Relaxed surfaces of HoTaTiO6 (Pna21)

Miller indices refer to the conventional cell with roughly a = 10.9 Å, b = 5.2 Å, c = 7.4 Å. A slab's termination, or an adsorbate's site, needn't be the most stable one. Unless it was free, the lattice is the bulk crystal's, which may come from another functional.

A (210) slab (12 Ho, 72 O, 12 Ta and 12 Ti atoms), relaxed in r2SCAN:
108
Lattice="7.3566 0 0 0 15.0676 0 0 0 26.3919" pbc="T T F"
O 1.828 3.602 7.711
O 4.017 5.244 7.707
O 5.512 7.723 7.656
O 7.006 5.325 7.759
Ta 3.793 6.967 8.322
Ti 7.262 7.021 8.338
Ho 5.516 10.03 8.322
O 1.842 6.825 8.411
Ti 3.532 3.473 8.477
Ta 0.096 3.554 8.512
O 5.51 3.138 8.604
O 4.176 11.797 8.621
O 0.231 1.612 8.691
O 3.43 1.626 8.692
O 6.869 11.796 8.714
O 0.166 9.021 8.751
O 3.527 9.006 8.788
Ho 1.839 0.195 9.446
Ho 5.499 1.099 9.651
O 1.839 12.999 9.848
O 4.039 6.771 10.14
O 7.04 6.88 10.141
O 3.156 4.124 10.169
O 0.493 4.152 10.218
Ta 3.732 12.501 10.226
Ti 7.295 12.503 10.211
O 4.002 14.468 10.16
O 7.045 14.493 10.235
O 5.522 9.376 10.39
Ta 0.12 9.071 10.679
Ti 3.6 9.08 10.659
Ho 1.823 5.992 10.824
O 1.871 8.253 10.944
O 3.158 10.777 11.131
O 5.52 12.276 11.066
O 0.534 10.816 11.174
O 4.202 1.72 11.457
O 6.832 1.781 11.478
O 1.857 0.354 11.581
O 5.528 4.2 11.632
Ho 5.526 6.481 11.874
Ta 3.743 3.461 11.955
Ti 7.272 3.464 12.019
Ta 0.032 15.026 12.259
Ti 3.634 14.993 12.261
O 1.824 3.123 12.353
O 4.146 8.292 12.411
O 6.897 8.327 12.446
O 3.341 13.167 12.409
O 3.343 5.525 12.481
O 0.326 5.559 12.493
O 0.339 13.168 12.515
O 5.5 14.694 12.677
Ho 1.836 11.546 13.074
Ho 5.515 12.475 13.318
O 1.822 9.326 13.715
O 3.219 0.626 13.946
O 4.005 3.394 13.899
O 7.022 3.428 13.911
O 4.017 10.852 13.877
O 0.468 0.66 13.981
O 5.502 5.829 14.039
O 7.02 10.853 13.983
Ta 3.711 8.994 14.133
Ti 7.312 9.028 14.131
Ta 0.065 5.492 14.437
Ti 3.593 5.489 14.373
Ho 1.848 2.472 14.518
O 1.85 4.753 14.76
O 5.535 8.598 14.811
O 0.524 7.233 14.935
O 3.154 7.172 14.914
O 4.212 13.205 15.218
O 1.842 11.744 15.326
O 6.836 13.243 15.261
O 5.549 0.7 15.448
Ho 5.501 2.961 15.568
Ta 3.799 14.95 15.713
Ti 7.279 14.94 15.733
O 1.844 14.644 16.002
O 4.171 4.8 16.174
O 6.834 4.829 16.223
O 3.367 9.528 16.157
O 0.324 9.553 16.232
Ta 0.053 11.519 16.165
Ti 3.617 11.517 16.181
O 3.362 2.073 16.251
O 0.361 2.182 16.252
O 5.517 11.022 16.544
Ho 1.821 7.854 16.741
Ho 5.517 8.757 16.945
O 3.844 14.999 17.641
O 7.205 15.014 17.604
O 3.909 7.341 17.701
O 7.108 7.327 17.7
O 3.191 12.225 17.678
O 1.832 5.815 17.788
O 0.498 12.223 17.771
Ta 3.774 5.398 17.879
Ti 7.21 5.479 17.914
O 5.52 2.128 17.981
Ti 3.584 1.932 18.054
Ta 0.115 1.985 18.07
Ho 1.838 13.99 18.07
O 3.328 3.627 18.633
O 1.834 1.23 18.736
O 0.339 3.708 18.685
O 5.506 5.35 18.681

A (310) slab (16 Ho, 96 O, 16 Ta and 16 Ti atoms), relaxed in r2SCAN:
144
Lattice="7.3566 0 0 0 18.9742 0 0 0 27.395" pbc="T T F"
O 4.236 10.499 7.615
O 2.806 2.534 7.782
O 1.787 17.069 8.154
O 4.004 5.312 8.347
O 3.923 18.707 8.342
O 7.211 5.226 8.367
O 6.91 18.725 8.508
O 5.62 7.507 8.642
Ho 1.993 4.336 8.704
O 0.18 14.939 8.734
O 3.395 14.979 8.726
O 1.923 6.67 8.86
Ta 0.081 16.877 8.935
Ti 3.524 16.857 8.862
Ta 3.588 1.41 9.03
O 5.497 2.127 8.958
O 5.47 16.467 8.956
Ti 3.861 6.971 9.12
O 1.767 11.12 9.064
Ta 0 6.957 9.206
Ho 1.825 13.433 9.163
Ta 3.754 10.557 9.283
Ti 7.189 1.255 9.435
Ho 5.434 14.28 9.549
O 1.727 0.922 9.625
Ho 5.55 4.255 9.629
Ti 0.045 10.621 9.843
O 3.951 12.516 9.793
O 7.039 12.546 9.844
O 3.293 8.735 9.875
O 0.516 8.762 9.93
O 0.322 3.238 10.141
O 5.588 10.252 10.116
O 3.34 3.405 10.225
O 0.492 17.166 10.719
O 3.17 17.165 10.657
O 4.251 6.138 10.755
O 6.939 6.133 10.823
O 3.95 1.014 11.115
O 6.968 0.91 11.212
O 1.843 13.161 11.31
O 4.196 14.535 11.473
O 6.815 14.624 11.508
Ho 1.853 18.923 11.628
O 5.52 3.333 11.732
O 0.379 10.794 11.662
O 3.368 10.781 11.739
Ho 1.962 8.992 11.808
Ti 3.624 2.795 11.943
Ti 3.606 12.595 11.873
Ta 7.353 12.832 11.944
Ta 0.058 2.92 12.101
O 5.511 16.933 12.114
O 1.834 2.123 12.243
O 1.899 6.767 12.214
O 5.518 12.25 12.243
Ta 3.704 16.144 12.27
Ho 5.503 10.004 12.422
Ti 7.272 16.247 12.388
Ta 3.774 6.218 12.6
O 1.809 15.73 12.618
Ho 5.462 0.162 12.721
Ti 0.001 6.398 12.682
O 4.06 8.253 12.757
O 7.087 8.3 12.753
O 3.216 4.431 12.988
O 0.547 4.516 12.96
O 5.6 5.933 13.244
O 0.305 18.093 13.205
O 3.344 18.08 13.182
O 4.164 1.82 13.662
O 6.864 1.898 13.698
O 0.486 13.049 13.733
O 3.186 12.971 13.697
O 1.922 8.936 14.151
O 3.983 15.751 14.19
O 7.022 15.764 14.213
O 4.225 10.354 14.435
O 6.895 10.438 14.407
O 0.382 6.616 14.638
O 3.409 6.569 14.642
Ti 3.68 8.472 14.713
Ho 1.784 14.708 14.674
Ta 0.095 8.652 14.795
O 5.487 18.113 14.777
Ho 1.825 4.866 14.973
Ti 3.594 17.596 15.007
Ta 0.026 17.699 15.125
O 1.84 2.619 15.152
O 5.577 8.103 15.181
O 5.512 12.747 15.152
Ta 3.736 11.949 15.294
O 1.833 16.91 15.281
Ta 3.675 2.037 15.451
Ti 7.284 2.274 15.522
Ti 7.303 12.075 15.452
Ho 5.64 5.877 15.587
O 4.057 4.075 15.733
O 7.047 4.089 15.656
O 1.841 11.536 15.663
Ho 5.532 14.92 15.767
O 3.137 0.245 15.887
O 0.518 0.334 15.922
O 5.521 1.708 16.085
O 3.29 13.96 16.183
O 0.272 13.855 16.28
O 0.573 8.731 16.64
O 3.26 8.736 16.572
O 4.171 16.677 16.676
O 6.849 16.679 16.738
O 7.018 11.464 17.17
O 1.91 4.617 17.279
O 4.001 11.631 17.254
O 4.194 6.108 17.465
O 6.971 6.134 17.52
O 3.36 2.323 17.551
O 0.273 2.354 17.602
Ti 3.723 4.248 17.552
Ho 1.756 0.589 17.846
Ho 1.871 10.614 17.766
O 5.405 13.947 17.77
Ti 3.511 13.614 17.96
Ta 0.076 4.312 18.112
Ho 5.503 1.437 18.232
Ta 3.678 7.912 18.189
O 5.446 3.749 18.331
Ti 0.182 7.898 18.275
O 1.819 12.742 18.437
Ta 7.267 13.459 18.365
O 1.792 17.376 18.439
O 5.601 8.199 18.535
Ta 3.759 16.966 18.46
Ti 7.202 16.987 18.533
Ho 5.671 10.533 18.691
O 3.858 18.905 18.661
O 7.074 18.864 18.669
O 1.942 7.362 18.753
O 3.232 15.118 18.887
O 0.325 9.557 19.048
O 3.533 9.644 19.028
O 0.244 15.137 19.053
O 5.465 16.775 19.241
O 6.484 12.335 19.613
O 0.557 4.37 19.78

A (001) slab (8 Ho, 48 O, 8 Ta and 8 Ti atoms), relaxed in r2SCAN with the first 30 atoms held:
72
Lattice="5.1573 0 0 0 10.9837 0 0 0 30.0808" pbc="T T F"
O 3.17 2.32 12.703
O 4.566 7.812 12.703
O 3.808 5.221 12.884
O 3.928 10.713 12.884
Ti 2.387 3.948 13.135
Ti 0.192 9.44 13.135
Ta 4.95 1.592 13.254
Ta 2.785 7.084 13.254
O 1.252 0.31 13.518
O 1.327 5.802 13.518
O 0.611 3.231 13.698
O 1.968 8.723 13.698
O 2.905 3.915 15.027
Ho 4.934 4.996 15.03
O 4.831 9.407 15.027
Ho 2.802 10.487 15.03
O 4.231 1.276 15.054
O 3.505 6.767 15.054
O 0.591 3.172 16.382
O 1.987 8.664 16.382
O 1.23 0.271 16.562
O 1.349 5.763 16.562
Ti 4.966 1.544 16.813
Ti 2.77 7.036 16.813
Ta 2.372 3.9 16.933
Ta 0.207 9.392 16.933
O 3.83 5.182 17.196
O 3.906 10.674 17.196
O 3.189 2.261 17.376
O 4.546 7.753 17.376
O 4.186 1.278 7.708
O 4.73 9.364 7.732
Ho 2.963 10.548 7.912
O 0.9 3.043 8.781
O 2.019 8.586 8.876
O 1.26 0.216 9.197
O 1.438 5.769 9.18
Ti 4.969 1.605 9.251
Ta 0.248 9.373 9.476
Ti 2.744 7 9.604
Ta 2.276 3.973 9.702
O 3.778 5.258 9.784
O 3.918 10.676 9.863
O 3.325 2.429 9.98
O 4.544 7.722 9.978
Ho 0.142 6.022 11.297
O 2.193 7.098 11.336
Ho 2.32 0.502 11.355
O 0.356 1.599 11.38
O 1.542 4.211 11.378
O 0.929 9.679 11.383
O 0.414 1.646 18.704
O 1.634 4.179 18.704
Ho 0.261 5.976 18.701
O 2.242 7.078 18.69
O 1.002 9.72 18.725
Ho 2.429 0.502 18.764
O 3.166 2.25 20.115
O 4.431 7.978 20.073
O 3.813 5.23 20.209
O 3.965 10.779 20.268
Ti 0.28 9.512 20.378
Ta 4.982 1.564 20.452
Ti 2.371 3.933 20.647
Ta 2.768 7.145 20.737
O 1.144 0.273 20.905
O 1.322 5.737 20.868
O 1.662 8.574 21.234
O 0.558 3.124 21.258
Ho 4.785 5.054 22.146
O 2.997 3.891 22.296
O 3.572 6.789 22.377

A (211) slab (16 Ho, 96 O, 16 Ta and 16 Ti atoms), relaxed in r2SCAN with the first 49 atoms held:
144
Lattice="8.9842 0 0 -3.0633 13.8555 0 0 0 28.5558" pbc="T T F"
O 4.602 2.574 11.855
O 2.103 3.648 12.074
Ta 5.951 7.272 12.065
O 2.291 8.055 12.144
Ho 2.903 5.774 12.217
O 0.204 10.047 12.268
O 2.318 0.922 12.508
O 6.783 8.824 12.736
O 5.802 13.508 12.94
O 6.811 1.598 13.027
Ho 6.172 3.923 12.995
Ti 3.121 2.452 13.188
O 7.011 6.032 13.159
O -0.406 3.864 13.378
O 4.478 7.153 13.414
O 2.512 10.754 13.427
Ta 1.459 9.102 13.472
Ta -1.316 13.119 13.47
Ti -0.11 5.997 13.646
Ho 4.64 11.638 13.6
O 0.571 12.598 13.63
O 4.043 4.317 13.804
O -1.937 11.283 13.756
O -0.015 7.829 13.933
O 1.736 5.619 14.19
O 4.373 1.506 14.365
O 3.07 13.086 14.611
O 2.1 2.84 14.773
Ta 6.24 1.094 14.878
O 4.992 9.709 14.85
O 2.519 8.364 14.951
Ho -1.589 9.34 14.959
Ti 4.382 7.902 15.111
O 0.568 10.198 15.103
Ti 1.59 11.828 15.071
O 1.641 0 15.202
O 6.523 3.211 15.181
O 8.127 1.074 15.422
Ta 2.99 4.698 15.413
O -0.669 5.481 15.492
Ho -0.057 3.2 15.564
O 6.228 7.473 15.615
O 5.279 12.204 15.856
O 3.823 6.25 16.083
Ho 3.212 1.349 16.343
O 2.841 10.934 16.288
O 0.787 12.879 16.375
O 4.051 3.458 16.506
Ti -2.902 13.734 16.536
O 2.737 4.332 7.746
O 1.391 6.697 7.712
O -1.216 8.735 7.74
O 5.112 1.027 8.218
O 0.37 1.823 8.194
Ta 3.034 6.164 8.294
O -0.525 13.564 8.275
Ho 7.381 0.735 8.503
O 5.039 6.276 8.45
Ti 1.615 3.078 8.555
O 7.555 5.249 8.557
O 3.446 8.261 8.57
O 0.777 11.277 8.562
Ti 1.145 13.227 8.567
O 3.278 12.629 8.711
O 5.181 10.518 8.791
Ho 5.778 8.382 8.861
Ta -0.159 9.693 8.875
O 5.222 3.593 9.247
Ti 6.2 5.17 9.615
Ho 0.13 6.362 9.569
O 2.777 2.167 9.658
O 0.78 4.185 9.715
O 0.933 8.502 9.781
Ta 4.376 11.643 9.947
Ta 4.739 2.011 10.023
O 5.472 13.341 9.96
O 2.544 6.286 10.076
O -1.547 9.907 10.092
Ho 1.669 0.28 10.224
Ti 2.912 8.605 10.28
O 6.58 1.372 10.351
O 6.99 7.054 10.37
O 1.024 13.747 10.359
O 2.844 10.459 10.51
O 4.684 8.291 10.868
O 7.353 4.114 11.024
O 0.1 1.778 11.23
O 5.072 5.544 11.426
O -1.003 12.287 11.515
Ta 0.174 3.652 11.551
O 5.474 10.986 11.583
Ho 1.402 11.928 11.712
O 3.526 12.792 11.738
Ti 7.606 0.534 11.769
O 0.483 5.785 11.839
Ti -1.726 10.525 11.858
O 5.643 1.286 16.719
O -0.426 8.147 16.746
O 1.534 4.58 16.803
Ta 7.491 6.552 16.797
Ho 1.642 9.091 16.831
Ta 4.779 10.524 16.775
Ti 5.993 3.426 16.984
O 6.603 9.987 16.989
O 4.051 8.713 17.082
O 1.038 1.628 17.164
O 6.02 5.285 17.353
O 7.748 3.033 17.521
O -1.635 12.706 17.689
O 0.225 10.484 18.047
O 8.141 0.114 18.177
O 2.015 7.334 18.234
O -0.411 5.758 18.272
Ho 4.469 6.881 18.286
Ta 0.189 12.377 18.265
O 3.589 0.676 18.483
Ti 1.364 5.114 18.572
O 6.614 7.578 18.569
O 4.586 11.093 18.568
Ti -1.316 9.341 18.655
O 5.323 2.88 18.785
O 2.143 12.39 18.815
Ta -0.028 1.965 18.931
O 3.335 5.007 18.937
Ho 5.977 0.677 18.979
O 0.892 3.611 19.363
O -2.075 10.431 19.723
Ho -2.757 12.562 19.694
Ti 3.221 11.316 19.822
O -0.191 8.362 19.859
O 7.481 1.885 19.999
Ta 4.498 3.979 19.993
Ta 1.888 7.837 20.039
O -0.41 12.705 20.044
O 1.08 0.871 20.053
Ho -1.231 6.416 20.113
O 2.271 9.754 20.211
Ti 3.155 0.826 20.287
O 3.66 7.424 20.28
O 5.833 5.192 20.529
O 1.015 6.167 20.489
O 4.735 0.456 20.821
O 4.244 12.363 20.765
O 3.428 2.753 20.873
